Relaxed structures: Al0.625Ga0.375As/AlAs on AlAs(001)

Each layer is strained to the substrate's lattice, and an alloy is one quasirandom cell.

A superlattice of the two layers (Al41As48Ga7), relaxed in r2SCAN:
96
Lattice="8.0115 0 0 0 8.0115 0 0 0 33.9621" pbc="T T T"
Al 0 0 0.704
Al 4.006 0 0.708
Al -0.001 4.006 0.7
Ga 4.005 4.006 0.702
As 2.002 0 2.121
As 6.009 0 2.121
As 2 4.006 2.121
As 6.01 4.006 2.12
Al 2.003 2.004 3.535
Al 6.008 2.004 3.534
Al 2.003 6.008 3.535
Al 6.008 6.008 3.534
As 4.007 2.003 4.946
As 8.011 2.001 4.946
As 4.007 6.009 4.946
As 8.011 6.01 4.946
Al 0.003 0 6.363
Ga 4.008 0 6.365
Ga 0 4.006 6.363
Ga 4.006 4.006 6.363
As 2.003 0 7.779
As 6.011 0 7.777
As 2.003 4.006 7.779
As 6.008 4.006 7.778
Al 2.004 2.004 9.186
Ga 6.007 2.004 9.193
Al 2.004 6.008 9.186
Ga 6.007 6.008 9.193
As 0.003 2.002 10.605
As 4.002 2.001 10.606
As 0.003 6.009 10.605
As 4.002 6.01 10.606
Al 4.01 0 12.023
Al 8.009 0 12.018
Ga 4.008 4.006 12.02
Al 8.008 4.006 12.014
As 2.003 0 13.431
As 6.01 0 13.436
As 1.998 4.006 13.434
As 6.012 4.006 13.437
Al 2.004 2.003 14.847
Al 6.007 2.003 14.849
Al 2.004 6.009 14.847
Al 6.007 6.009 14.849
As 0 2.004 16.262
As 4.005 2.003 16.264
As 0 6.008 16.262
As 4.005 6.009 16.264
Al 0 0 17.678
Al 4.006 0 17.679
Al 0 4.006 17.679
Al 4.006 4.006 17.679
As 2.003 0 19.094
As 6.009 0 19.094
As 2.003 4.006 19.095
As 6.009 4.006 19.095
Al 2.003 2.003 20.51
Al 6.009 2.003 20.51
Al 2.003 6.009 20.51
Al 6.009 6.009 20.51
As 0 2.003 21.926
As 4.006 2.003 21.926
As 0 6.009 21.926
As 4.006 6.009 21.926
Al 0 0 23.341
Al 4.006 0 23.341
Al 0 4.006 23.341
Al 4.006 4.006 23.341
As 2.003 0 24.757
As 6.009 0 24.757
As 2.003 4.006 24.757
As 6.009 4.006 24.757
Al 2.003 2.003 26.172
Al 6.009 2.003 26.172
Al 2.003 6.009 26.172
Al 6.009 6.009 26.172
As 0 2.003 27.588
As 4.006 2.003 27.588
As 0 6.009 27.588
As 4.006 6.009 27.588
Al 0 0 29.004
Al 4.006 0 29.003
Al 0 4.006 29.003
Al 4.006 4.006 29.003
As 2.004 0 30.42
As 6.007 0 30.42
As 2.003 4.006 30.418
As 6.009 4.006 30.418
Al 2.002 2.004 31.835
Al 6.009 2.004 31.835
Al 2.002 6.007 31.835
Al 6.009 6.007 31.835
As 4.006 1.999 33.248
As 4.006 6.012 33.248
As 0 2.002 33.25
As 0 6.009 33.25
